Relaxed structures: Pnna SnWO4(010) on P42/mnm SnO2(101)

1 cell of SnWO4(010) on 1 of SnO2(101), with [001] along [010]; the film is strained by +3.0% and −4.6% in the plane and +1.3% along its normal. The learned potential PET-MAD placed the film on the substrate, for up to three pairs of terminations. DFT then relaxed up to 6 Å on each side of the interface, with the rest of the substrate held and the rest of the film rigid, and the same atoms of each slab alone.

The interface (60 O, 22 Sn and 8 W atoms), relaxed in r2SCAN+rVV10:
90
Lattice="4.7519 0 0 0 5.7317 0 0 0 56" pbc="T T F"
O 0.876 0.989 7.027
O 1.494 3.851 7.026
Sn 2.195 2.227 7.899
Sn 0.182 5.092 7.9
O 3.286 0.513 8.598
O 3.84 3.379 8.6
O 1.455 2.027 9.781
O 0.92 4.892 9.782
Sn 2.407 0.357 10.507
Sn 4.72 3.222 10.507
O 3.825 1.568 11.328
O 3.3 4.433 11.326
O 1.452 0.232 12.355
O 0.923 3.098 12.355
Sn 0 1.436 13.167
Sn 2.376 4.302 13.167
O 3.3 2.64 13.979
O 3.828 5.506 13.979
O 0.923 1.306 15.012
O 1.452 4.172 15.012
Sn 2.376 2.51 15.824
Sn 0 5.376 15.824
O 3.3 0.848 16.636
O 3.828 3.714 16.636
O 1.452 2.38 17.669
O 0.923 5.246 17.669
Sn 2.376 0.718 18.481
Sn 0 3.584 18.481
O 3.828 1.922 19.293
O 3.3 4.788 19.293
O 1.438 0.571 20.308
O 0.923 3.462 20.335
Sn 0.019 1.807 21.13
Sn 2.37 4.653 21.134
O 3.795 0.168 21.916
O 3.325 3.018 21.975
O 1.051 1.568 22.922
O 1.51 4.574 23.035
Sn 4.683 5.697 23.701
Sn 2.436 2.855 23.861
O 3.943 4.091 24.578
O 3.729 1.446 24.716
Sn 0.414 2.652 25.887
O 0.359 1.001 27.038
O 4.319 3.83 27.193
O 2.112 2.492 28.136
O 2.327 5.262 28.174
W 1.079 0.657 28.734
W 3.407 3.543 28.796
O 4.505 2.252 29.37
O 4.659 5.183 29.364
O 1.856 1.1 30.399
O 2.668 3.952 30.49
Sn 3.318 0.111 31.686
Sn 1.159 2.98 31.689
O 2.673 2.099 32.955
O 1.799 4.971 32.953
O 4.574 0.759 34.077
O 4.655 3.621 34.075
W 3.423 2.471 34.649
W 1.051 5.338 34.648
O 2.293 0.742 35.236
O 2.183 3.61 35.231
O 4.175 2.109 36.354
O 0.296 4.967 36.352
Sn 3.537 0.149 37.596
Sn 0.942 3.017 37.594
O 0.296 1.03 38.862
O 4.18 3.889 38.863
O 2.197 2.373 39.979
O 2.272 5.235 39.975
W 1.048 0.657 40.555
W 3.427 3.523 40.556
O 4.664 2.384 41.145
O 4.56 5.251 41.142
O 1.806 1.022 42.258
O 2.672 3.895 42.26
Sn 3.318 0.111 43.502
Sn 1.159 2.98 43.505
O 1.813 4.891 44.711
O 2.635 2.016 44.785
O 0.029 0.932 45.797
O 4.534 3.767 45.814
W 3.4 2.513 46.446
W 1.017 5.314 46.39
O 2.126 3.598 47.02
O 2.421 0.593 47.061
O 0.202 5.108 48.028
O 4.131 2.12 48.081
Sn 3.421 0.367 48.989

The strained slab of Pnna SnWO4(010) alone (32 O, 8 Sn and 8 W atoms), relaxed in r2SCAN+rVV10:
48
Lattice="4.7519 0 0 0 5.7317 0 0 0 35.84" pbc="T T F"
Sn 1.083 2.737 6.54
O 0.366 0.988 7.423
O 4.291 3.718 7.475
O 2.074 2.498 8.454
O 2.358 5.22 8.465
W 1.095 0.581 9.058
W 3.487 3.515 9.123
O 4.467 2.158 9.709
O 4.707 5.059 9.694
O 1.869 1.073 10.708
O 2.682 3.931 10.798
Sn 3.34 0.091 12.007
Sn 1.181 2.96 12.011
O 2.695 2.08 13.276
O 1.821 4.951 13.275
O 4.596 0.739 14.398
O 4.677 3.601 14.396
W 3.445 2.451 14.971
W 1.073 5.318 14.969
O 2.315 0.722 15.557
O 2.204 3.591 15.553
O 4.197 2.089 16.675
O 0.318 4.947 16.673
Sn 3.558 0.129 17.917
Sn 0.964 2.997 17.916
O 0.318 1.011 19.183
O 4.202 3.87 19.185
O 2.219 2.353 20.3
O 2.294 5.215 20.297
W 1.07 0.638 20.876
W 3.449 3.503 20.878
O 4.686 2.364 21.467
O 4.582 5.231 21.464
O 1.827 1.002 22.579
O 2.693 3.876 22.581
Sn 3.34 0.091 23.823
Sn 1.181 2.96 23.826
O 1.835 4.871 25.032
O 2.657 1.996 25.107
O 0.051 0.912 26.119
O 4.556 3.747 26.135
W 1.039 5.294 26.712
W 3.422 2.493 26.768
O 2.148 3.578 27.341
O 2.443 0.573 27.383
O 0.224 5.089 28.349
O 4.152 2.1 28.402
Sn 3.443 0.347 29.31
